Relaxed structures: P3121 GeO2(10-10) on Pnma LaGaO3(110)

2 cells of GeO2(10-10) on 1 of LaGaO3(110), with [0001] along [001]; the film is strained by −2.5% and −3.5% in the plane and +2.8% along its normal. The learned potential PET-MAD placed the film on the substrate, for up to three pairs of terminations. DFT then relaxed up to 6 Å on each side of the interface, with the rest of the substrate held and the rest of the film rigid, and the same atoms of each slab alone.

The interface (18 Ga, 30 Ge, 18 La and 114 O atoms), relaxed in r2SCAN+rVV10:
180
Lattice="5.5103 0 0 0 9.5152 0 0 0 56" pbc="T T F"
O 5.102 1.419 7.074
La 2.829 1.563 7.174
O 1.742 3.719 7.202
O 1.872 9.005 7.288
Ga 0.242 0.059 8.138
Ga 2.757 4.683 8.322
O 4.142 5.788 8.749
La 0.157 3.271 9.206
La 2.728 7.884 9.186
O 3.957 0.415 9.285
O 1.26 1.199 9.307
O 3.316 3.125 9.267
O 0.288 8.027 9.303
O 1.483 5.425 9.502
Ga 5.452 6.349 10.256
Ga 2.823 1.587 10.404
O 4.006 7.24 11.22
O 5.127 4.717 11.354
La 5.478 9.436 11.377
O 2.393 0.014 11.521
O 1.574 2.729 11.458
O 4.303 2.026 11.575
La 2.724 4.856 11.623
O 1.244 6.99 11.717
Ga 0 3.183 12.588
Ga 2.755 7.941 12.588
O 4.277 8.883 13.423
La 2.784 1.526 13.609
O 0.382 1.625 13.749
O 1.233 4.294 13.663
O 3.137 6.325 13.668
O 3.988 3.656 13.755
La 0.028 6.424 13.808
O 1.522 8.583 13.994
Ga 0 0.01 14.83
Ga 2.755 4.767 14.83
O 3.988 0.952 15.665
La 5.482 3.11 15.851
O 1.522 5.878 15.905
O 5.129 7.91 15.91
O 2.374 3.209 15.992
O 4.277 5.24 15.997
La 2.727 8.009 16.05
O 1.233 0.652 16.236
Ga 2.755 1.594 17.072
Ga 0 6.352 17.072
O 4.277 2.536 17.908
La 2.784 4.695 18.094
O 1.233 7.463 18.147
O 0.382 4.794 18.234
O 3.988 6.825 18.239
O 3.137 9.494 18.152
La 0.028 0.078 18.293
O 1.522 2.236 18.478
Ga 0 3.178 19.314
Ga 2.755 7.936 19.314
O 3.988 4.12 20.15
La 5.482 6.279 20.336
O 5.129 1.563 20.395
O 1.522 9.047 20.389
La 2.727 1.662 20.535
O 2.374 6.378 20.476
O 4.277 8.409 20.481
O 1.233 3.821 20.721
Ga 5.508 9.514 21.55
Ga 2.756 4.769 21.569
O 4.264 5.737 22.386
O 1.222 1.113 22.643
O 3.128 3.129 22.599
La 2.784 7.831 22.596
O 3.989 0.466 22.693
La 0.02 3.255 22.729
O 0.356 7.938 22.751
O 1.524 5.387 22.982
Ga 2.775 1.609 23.749
Ga 5.506 6.308 23.882
O 5.066 4.635 24.737
O 3.977 7.238 24.733
La 5.495 9.379 24.775
O 2.414 0.062 24.873
O 4.304 2.009 24.933
O 1.592 2.742 24.917
La 2.679 4.927 25.119
O 1.386 6.971 25.175
Ga 5.501 3.143 25.925
Ga 2.687 8.072 26.003
O 4.251 8.87 26.848
La 2.752 1.571 26.972
O 0.382 1.5 27.112
O 1.053 4.334 27.148
O 4.022 3.695 27.155
O 1.561 8.834 27.33
Ge 5.484 9.445 28.018
Ge 5.188 4.477 28.237
O 4.386 5.987 28.664
O 4.089 0.961 28.858
O 0.223 8.62 29.596
O 0.136 3.644 29.724
O 2.993 3.16 29.965
O 3.094 8.05 30.068
Ge 3.605 6.4 30.18
Ge 3.579 1.549 30.393
O 2.045 5.64 30.481
Ge 1.594 3.966 30.639
Ge 1.589 8.718 30.66
O 2.057 0.869 30.923
O 4.718 6.071 31.49
O 4.844 1.375 31.552
O 1.171 8.078 32.222
O 1.224 3.5 32.282
Ge 5.283 7.173 32.721
Ge 5.372 2.503 32.757
O 4.011 3.527 33.128
O 3.983 8.263 33.129
O 0.32 1.474 34.077
O 0.32 6.231 34.077
O 3.078 0.999 34.486
O 3.078 5.757 34.486
Ge 3.539 4.096 34.699
Ge 3.539 8.854 34.699
Ge 1.649 1.723 35.183
Ge 1.649 6.481 35.183
O 2.1 3.388 35.394
O 2.1 8.146 35.394
O 4.883 3.84 35.792
O 4.883 8.598 35.792
O 1.199 1.126 36.75
O 1.199 5.884 36.75
Ge 5.349 0.103 37.127
Ge 5.349 4.86 37.127
O 3.987 1.128 37.508
O 3.987 5.885 37.508
O 0.32 3.853 38.462
O 0.32 8.61 38.462
O 3.078 3.378 38.871
O 3.078 8.136 38.871
Ge 3.539 1.717 39.083
Ge 3.539 6.475 39.083
Ge 1.649 4.102 39.568
Ge 1.649 8.86 39.568
O 2.1 1.009 39.779
O 2.1 5.767 39.779
O 4.883 1.461 40.177
O 4.883 6.219 40.177
O 1.199 3.505 41.135
O 1.199 8.263 41.135
Ge 5.349 2.481 41.512
Ge 5.349 7.239 41.512
O 3.987 3.507 41.893
O 3.987 8.264 41.893
O 0.32 1.474 42.846
O 0.32 6.231 42.846
O 3.078 0.999 43.256
O 3.078 5.757 43.256
Ge 3.539 4.096 43.468
Ge 3.539 8.854 43.468
Ge 1.643 1.724 43.949
Ge 1.643 6.482 43.949
O 2.098 3.389 44.158
O 2.098 8.146 44.158
O 4.87 3.813 44.567
O 4.87 8.571 44.567
O 1.147 1.149 45.512
O 1.147 5.906 45.512
Ge 5.344 0.069 45.902
Ge 5.344 4.826 45.902
O 3.918 0.875 46.473
O 3.918 5.632 46.473
O 0.597 3.696 47.051
O 0.597 8.454 47.051
O 3.337 3.175 48.009
Ge 1.926 4.128 48.021
O 3.337 7.933 48.009
Ge 1.926 8.885 48.021
Ge 3.943 1.503 48.177
Ge 3.943 6.261 48.177
O 2.374 0.827 48.758
O 2.374 5.585 48.758
O 5.396 1.254 48.922
O 5.396 6.011 48.922

The strained slab of P3121 GeO2(10-10) alone (30 Ge and 60 O atoms), relaxed in r2SCAN+rVV10:
90
Lattice="5.5103 0 0 0 9.5152 0 0 0 35.84" pbc="T T F"
O 0.019 8.759 6.807
O 4.132 3.341 7.149
Ge 5.139 9.217 8.303
Ge 4.544 4.097 8.518
O 4.053 0.951 8.849
O 4.202 5.772 8.928
O 0.353 3.514 9.57
O 0.251 8.451 9.773
O 3.158 3.269 10.148
O 3.092 8.044 10.218
Ge 3.561 1.545 10.392
Ge 3.535 6.367 10.406
Ge 1.579 3.959 10.698
O 1.985 5.645 10.811
Ge 1.598 8.744 10.817
O 2.009 0.927 10.899
O 4.775 1.325 11.614
O 4.724 6.079 11.651
O 1.182 3.404 12.305
O 1.182 8.16 12.4
Ge 5.331 2.44 12.835
Ge 5.306 7.193 12.851
O 4 3.492 13.243
O 3.985 8.263 13.241
O 0.319 1.464 14.188
O 0.319 6.222 14.188
O 3.077 0.99 14.598
O 3.077 5.747 14.598
Ge 3.538 4.086 14.81
Ge 3.538 8.844 14.81
Ge 1.648 1.714 15.294
Ge 1.648 6.471 15.294
O 2.099 3.378 15.505
O 2.099 8.136 15.505
O 4.882 3.83 15.903
O 4.882 8.588 15.903
O 1.198 1.116 16.861
O 1.198 5.874 16.861
Ge 5.348 0.093 17.239
Ge 5.348 4.851 17.239
O 3.986 1.118 17.619
O 3.986 5.876 17.619
O 0.319 3.843 18.573
O 0.319 8.601 18.573
O 3.077 3.369 18.983
O 3.077 8.126 18.983
Ge 3.538 1.707 19.195
Ge 3.538 6.465 19.195
Ge 1.648 4.092 19.679
Ge 1.648 8.85 19.679
O 2.099 1 19.89
O 2.099 5.757 19.89
O 4.882 1.452 20.288
O 4.882 6.209 20.288
O 1.198 3.495 21.246
O 1.198 8.253 21.246
Ge 5.348 2.472 21.623
Ge 5.348 7.229 21.623
O 3.986 3.497 22.004
O 3.986 8.255 22.004
O 0.319 1.464 22.958
O 0.319 6.222 22.958
O 3.077 0.99 23.367
O 3.077 5.747 23.367
Ge 3.538 4.086 23.579
Ge 3.538 8.844 23.579
Ge 1.642 1.714 24.061
Ge 1.642 6.472 24.061
O 2.097 3.379 24.27
O 2.097 8.136 24.27
O 4.869 3.803 24.678
O 4.869 8.561 24.678
O 1.146 1.139 25.624
O 1.146 5.897 25.624
Ge 5.343 0.059 26.013
Ge 5.343 4.816 26.013
O 3.917 0.865 26.585
O 3.917 5.623 26.585
O 0.596 3.687 27.162
O 0.596 8.444 27.162
O 3.336 3.166 28.12
Ge 1.925 4.118 28.132
O 3.336 7.923 28.12
Ge 1.925 8.875 28.132
Ge 3.942 1.493 28.288
Ge 3.942 6.251 28.288
O 2.373 0.817 28.869
O 2.373 5.575 28.869
O 5.396 1.244 29.033
O 5.396 6.002 29.033

The interface (18 Ga, 30 Ge, 18 La and 114 O atoms), relaxed in r2SCAN+rVV10:
180
Lattice="5.5103 0 0 0 9.5152 0 0 0 57.6" pbc="T T F"
O 5.397 8.693 7.265
La 0.134 6.468 7.631
O 2.514 6.509 7.838
O 0.97 4.206 7.969
Ga 0.012 0.022 8.805
Ga 2.568 4.84 8.795
O 4.361 5.676 9.507
O 1.175 1.106 9.725
O 4.014 0.464 9.823
O 3.152 3.285 9.78
La 2.814 7.848 9.802
O 0.387 7.913 9.831
La 0.051 3.336 9.885
O 1.58 5.501 10.288
Ga 2.762 1.634 10.767
Ga 0.005 6.353 11.002
O 3.995 7.277 11.789
O 2.408 0.038 12.036
La 5.508 0.012 11.995
O 1.499 2.657 11.982
O 4.237 2.099 12.089
O 5.149 4.754 12.063
La 2.75 4.775 12.2
O 1.208 7.063 12.376
Ga 0 3.183 13.17
Ga 2.755 7.941 13.17
O 4.277 8.883 14.006
La 2.784 1.526 14.192
O 1.233 4.294 14.245
O 0.382 1.625 14.332
O 3.988 3.656 14.337
O 3.137 6.325 14.25
La 0.028 6.424 14.39
O 1.522 8.583 14.576
Ga 0 0.01 15.412
Ga 2.755 4.767 15.412
O 3.988 0.952 16.248
La 5.482 3.11 16.434
O 1.522 5.878 16.487
O 5.129 7.91 16.492
O 2.374 3.209 16.574
O 4.277 5.24 16.579
La 2.727 8.009 16.633
O 1.233 0.652 16.819
Ga 2.755 1.594 17.654
Ga 0 6.352 17.654
O 4.277 2.536 18.49
La 2.784 4.695 18.676
O 1.233 7.463 18.729
O 3.137 9.494 18.735
O 0.382 4.794 18.816
O 3.988 6.825 18.821
La 0.028 0.078 18.875
O 1.522 2.236 19.061
Ga 0 3.178 19.896
Ga 2.755 7.936 19.896
O 3.988 4.12 20.732
La 5.482 6.279 20.918
O 5.129 1.563 20.977
O 1.522 9.047 20.972
La 2.727 1.662 21.117
O 2.374 6.378 21.058
O 4.277 8.409 21.063
O 1.233 3.821 21.303
Ga 0.014 0.001 22.116
Ga 2.746 4.766 22.141
O 4.255 5.693 23.033
O 1.268 1.115 23.14
O 3.103 3.162 23.227
La 2.799 7.875 23.201
O 4.037 0.53 23.299
La 0.001 3.228 23.306
O 0.382 7.944 23.294
O 1.492 5.375 23.552
Ga 2.74 1.575 24.428
Ga 0.03 6.346 24.41
La 0.003 0.036 25.293
O 1.403 2.627 25.345
O 4.096 7.3 25.294
O 2.34 9.411 25.302
O 4.214 2.209 25.512
La 2.745 4.701 25.551
O 5.152 4.747 25.588
O 1.393 6.904 25.783
Ga 0.002 3.055 26.549
Ga 2.818 8.077 26.551
O 4.338 9.066 27.218
O 3.394 5.903 27.654
O 1.068 4.023 27.768
La 0.183 6.359 27.776
O 0.127 1.716 27.976
O 1.664 8.156 28.111
Ge 4.306 0.532 28.743
O 3.291 3.402 28.801
O 2.588 1.036 28.866
Ge 1.632 2.568 28.881
Ge 3.247 5.067 29.227
O 4.079 8.241 29.457
Ge 2.4 7.898 29.71
O 2.034 6.118 29.937
O 4.815 5.33 30.039
O 5.086 0.912 30.3
O 1.234 3.229 30.499
O 1.512 8.47 31.068
Ge 0.014 4.221 31.26
Ge 5.474 9.209 31.466
O 4.147 3.296 31.807
O 4.279 8.003 31.889
O 0.628 5.185 32.589
O 0.44 0.598 32.885
O 3.272 0.99 33.153
O 3.309 5.736 33.218
Ge 3.743 2.654 33.373
Ge 3.737 7.406 33.409
Ge 1.843 0.264 33.859
Ge 1.843 5.022 33.859
O 2.294 3.357 34.07
O 2.294 8.115 34.07
O 5.077 2.905 34.468
O 5.077 7.663 34.468
O 1.392 0.862 35.426
O 1.392 5.619 35.426
Ge 0.032 1.885 35.803
Ge 0.032 6.643 35.803
O 4.181 0.86 36.184
O 4.181 5.617 36.184
O 0.514 2.893 37.138
O 0.514 7.65 37.138
O 3.272 3.367 37.548
O 3.272 8.125 37.548
Ge 3.733 0.271 37.76
Ge 3.733 5.028 37.76
Ge 1.843 2.643 38.244
Ge 1.843 7.401 38.244
O 2.294 0.978 38.455
O 2.294 5.736 38.455
O 5.077 0.526 38.853
O 5.077 5.284 38.853
O 1.392 3.24 39.811
O 1.392 7.998 39.811
Ge 0.032 4.264 40.188
Ge 0.032 9.021 40.188
O 4.181 3.239 40.569
O 4.181 7.996 40.569
O 0.514 0.514 41.523
O 0.514 5.272 41.523
O 3.272 0.988 41.932
O 3.272 5.746 41.932
Ge 3.733 2.649 42.144
Ge 3.733 7.407 42.144
Ge 1.843 0.264 42.629
Ge 1.843 5.022 42.629
O 2.294 3.357 42.84
O 2.294 8.115 42.84
O 5.077 2.905 43.238
O 5.077 7.663 43.238
O 1.39 0.868 44.193
O 1.39 5.626 44.193
Ge 0.057 1.92 44.584
Ge 0.057 6.678 44.584
O 4.202 0.926 45.047
O 4.202 5.684 45.047
O 0.548 3.018 45.847
O 0.548 7.776 45.847
Ge 3.699 0.38 46.614
O 3.327 3.426 46.604
Ge 3.699 5.138 46.614
O 3.327 8.184 46.604
Ge 1.777 2.742 47.057
Ge 1.777 7.5 47.057
O 2.188 1.054 47.164
O 2.188 5.812 47.164
O 4.993 0.598 47.781
O 4.993 5.356 47.781
O 1.201 3.278 48.607
O 1.201 8.035 48.607
Ge 5.269 4.145 49.032
Ge 5.269 8.902 49.032
O 4.348 3.876 50.335
O 4.348 8.634 50.335

The strained slab of P3121 GeO2(10-10) alone (30 Ge and 60 O atoms), relaxed in r2SCAN+rVV10:
90
Lattice="5.5103 0 0 0 9.5152 0 0 0 35.84" pbc="T T F"
O 2.367 4.104 6.806
O 5.386 2.287 7.046
O 0.525 9.207 7.048
O 3.516 8.766 7.247
Ge 1.513 2.7 7.496
Ge 4.553 0.696 7.57
O 2.71 1.536 7.832
O 1.775 6.71 7.757
Ge 1.892 8.516 7.867
Ge 2.525 5.229 8.153
O 4.122 5.38 8.902
O 1.218 4.081 9.016
O 4.827 0.885 9.284
O 1.607 8.633 9.626
Ge 5.258 4.568 10.003
Ge 0.056 9.178 10.223
O 4.268 3.245 10.523
O 4.41 7.892 10.52
O 0.572 5.352 11.355
O 0.433 0.567 11.661
O 3.296 0.998 11.86
O 3.317 5.756 11.882
Ge 3.78 2.651 12.079
Ge 3.777 7.434 12.069
Ge 1.872 0.281 12.56
Ge 1.872 5.039 12.56
O 2.323 3.374 12.771
O 2.323 8.132 12.771
O 5.106 2.922 13.169
O 5.106 7.68 13.169
O 1.421 0.878 14.127
O 1.421 5.636 14.127
Ge 0.061 1.902 14.504
Ge 0.061 6.66 14.504
O 4.209 0.877 14.885
O 4.209 5.635 14.885
O 0.543 2.91 15.838
O 0.543 7.667 15.838
O 3.301 3.384 16.248
O 3.301 8.142 16.248
Ge 3.762 0.287 16.46
Ge 3.762 5.045 16.46
Ge 1.872 2.66 16.945
Ge 1.872 7.418 16.945
O 2.323 0.995 17.156
O 2.323 5.753 17.156
O 5.106 0.543 17.553
O 5.106 5.301 17.553
O 1.421 3.257 18.512
O 1.421 8.015 18.512
Ge 0.061 4.281 18.889
Ge 0.061 9.039 18.889
O 4.209 3.256 19.27
O 4.209 8.013 19.27
O 0.543 0.531 20.223
O 0.543 5.288 20.223
O 3.301 1.005 20.633
O 3.301 5.763 20.633
Ge 3.762 2.666 20.845
Ge 3.762 7.424 20.845
Ge 1.872 0.281 21.33
Ge 1.872 5.039 21.33
O 2.323 3.374 21.54
O 2.323 8.132 21.54
O 5.106 2.922 21.938
O 5.106 7.68 21.938
O 1.419 0.885 22.894
O 1.419 5.643 22.894
Ge 0.086 1.937 23.285
Ge 0.086 6.695 23.285
O 4.231 0.944 23.748
O 4.231 5.701 23.748
O 0.577 3.035 24.548
O 0.577 7.793 24.548
Ge 3.728 0.397 25.315
O 3.356 3.443 25.304
Ge 3.728 5.155 25.315
O 3.356 8.201 25.304
Ge 1.806 2.759 25.757
Ge 1.806 7.517 25.757
O 2.217 1.071 25.865
O 2.217 5.829 25.865
O 5.022 0.615 26.481
O 5.022 5.373 26.481
O 1.23 3.295 27.308
O 1.23 8.052 27.308
Ge 5.298 4.162 27.733
Ge 5.298 8.919 27.733
O 4.377 3.893 29.036
O 4.377 8.651 29.036

The interface (18 Ga, 30 Ge, 18 La and 114 O atoms), relaxed in r2SCAN+rVV10:
180
Lattice="5.5103 0 0 0 9.5152 0 0 0 56" pbc="T T F"
O 2.406 6.041 7.053
O 4.608 8.413 7.128
La 0.14 6.249 7.185
O 4.757 4.139 7.316
Ga 3.097 4.709 8.108
Ga 5.481 9.45 8.306
O 1.237 1.104 8.948
La 2.917 7.907 9.134
O 4.123 5.893 9.206
O 3.028 3.272 9.323
O 0.554 7.936 9.323
O 4.084 0.525 9.406
La 0.02 3.222 9.355
O 1.294 5.295 9.413
Ga 2.732 1.595 10.258
Ga 0.038 6.351 10.451
O 4.102 7.419 11.264
O 1.475 2.617 11.425
O 2.372 0.034 11.475
La 5.49 0.003 11.481
O 4.228 2.115 11.542
O 5.122 4.748 11.506
La 2.717 4.785 11.515
O 1.328 6.92 11.772
Ga 0 3.183 12.607
Ga 2.755 7.941 12.607
O 4.277 8.883 13.442
La 2.784 1.526 13.628
O 1.233 4.294 13.682
O 3.137 6.325 13.687
O 0.382 1.625 13.768
O 3.988 3.656 13.773
La 0.028 6.424 13.827
O 1.522 8.583 14.013
Ga 0 0.01 14.849
Ga 2.755 4.767 14.849
O 3.988 0.952 15.684
La 5.482 3.11 15.87
O 1.522 5.878 15.924
O 5.129 7.91 15.929
O 2.374 3.209 16.011
O 4.277 5.24 16.016
La 2.727 8.009 16.069
O 1.233 0.652 16.255
Ga 2.755 1.594 17.091
Ga 0 6.352 17.091
O 4.277 2.536 17.927
La 2.784 4.695 18.113
O 1.233 7.463 18.166
O 3.137 9.494 18.171
La 0.028 0.078 18.311
O 0.382 4.794 18.253
O 3.988 6.825 18.258
O 1.522 2.236 18.497
Ga 0 3.178 19.333
Ga 2.755 7.936 19.333
O 3.988 4.12 20.169
O 5.129 1.563 20.414
La 5.482 6.279 20.355
O 1.522 9.047 20.408
O 2.374 6.378 20.495
O 4.277 8.409 20.5
La 2.727 1.662 20.554
O 1.233 3.821 20.74
Ga 0.015 0.008 21.584
Ga 2.735 4.78 21.559
O 4.175 5.784 22.479
O 1.299 1.121 22.569
La 2.791 7.928 22.625
O 3.093 3.184 22.736
O 0.379 7.978 22.731
O 4.066 0.557 22.777
La 0.014 3.175 22.751
O 1.429 5.35 22.869
Ga 0.044 6.367 23.753
Ga 2.735 1.549 23.915
O 2.329 9.358 24.691
O 5.175 4.772 24.842
La 5.48 0.064 24.929
O 1.324 2.535 24.856
La 2.743 4.659 24.866
O 4.256 7.404 24.871
O 4.262 2.135 25.03
O 1.459 6.793 25.066
Ga 2.728 7.928 25.929
Ga 5.452 3.281 26.024
O 1.426 4.19 26.913
La 5.496 6.363 27.014
O 3.807 9.099 27.113
O 4.203 4.026 27.225
O 3.138 6.283 27.184
O 1.254 8.509 27.166
Ge 2.704 4.719 28.054
Ge 2.445 9.282 28.222
O 1.684 1.293 28.682
O 1.304 5.745 28.906
O 3.031 3.94 29.627
O 2.905 8.461 29.721
O 0.243 7.97 29.992
O 0.367 3.343 30.081
Ge 0.877 1.688 30.188
Ge 0.838 6.371 30.438
O 4.818 0.941 30.473
Ge 4.352 8.789 30.647
Ge 4.388 4.017 30.706
O 4.853 5.672 31.02
O 1.974 1.361 31.512
O 2.133 6.205 31.563
O 3.955 3.35 32.249
O 3.99 8.34 32.297
Ge 2.543 2.463 32.742
Ge 2.646 7.324 32.782
O 1.253 3.564 33.149
O 1.274 8.335 33.153
O 3.097 1.53 34.1
O 3.097 6.287 34.1
O 0.344 1.055 34.509
O 0.344 5.813 34.509
Ge 0.805 4.152 34.721
Ge 0.805 8.909 34.721
Ge 4.426 1.779 35.206
Ge 4.426 6.537 35.206
O 4.877 3.444 35.417
O 4.877 8.202 35.417
O 2.149 3.896 35.815
O 2.149 8.654 35.815
O 3.975 1.182 36.773
O 3.975 5.94 36.773
Ge 2.615 0.159 37.15
Ge 2.615 4.916 37.15
O 1.253 1.184 37.531
O 1.253 5.941 37.531
O 3.097 3.909 38.484
O 3.097 8.666 38.484
O 0.344 3.434 38.894
O 0.344 8.192 38.894
Ge 0.805 1.773 39.106
Ge 0.805 6.531 39.106
Ge 4.426 4.158 39.591
Ge 4.426 8.916 39.591
O 4.877 1.065 39.802
O 4.877 5.823 39.802
O 2.149 1.517 40.199
O 2.149 6.275 40.199
O 3.975 3.561 41.158
O 3.975 8.319 41.158
Ge 2.615 2.537 41.535
Ge 2.615 7.295 41.535
O 1.253 3.563 41.916
O 1.253 8.32 41.916
O 3.097 1.53 42.869
O 3.097 6.287 42.869
O 0.344 1.055 43.279
O 0.344 5.813 43.279
Ge 0.805 4.152 43.491
Ge 0.805 8.909 43.491
Ge 4.419 1.78 43.972
Ge 4.419 6.538 43.972
O 4.874 3.445 44.181
O 4.874 8.202 44.181
O 2.136 3.869 44.589
O 2.136 8.627 44.589
O 3.924 1.205 45.535
O 3.924 5.962 45.535
Ge 2.611 0.125 45.925
Ge 2.611 4.882 45.925
O 1.184 0.931 46.496
O 1.184 5.688 46.496
O 3.374 3.752 47.074
O 3.374 8.51 47.074
O 0.603 3.231 48.031
Ge 4.703 4.184 48.044
O 0.603 7.989 48.031
Ge 4.703 8.941 48.044
Ge 1.209 1.559 48.199
Ge 1.209 6.317 48.199
O 5.151 0.883 48.781
O 5.151 5.641 48.781
O 2.663 1.31 48.945
O 2.663 6.068 48.945
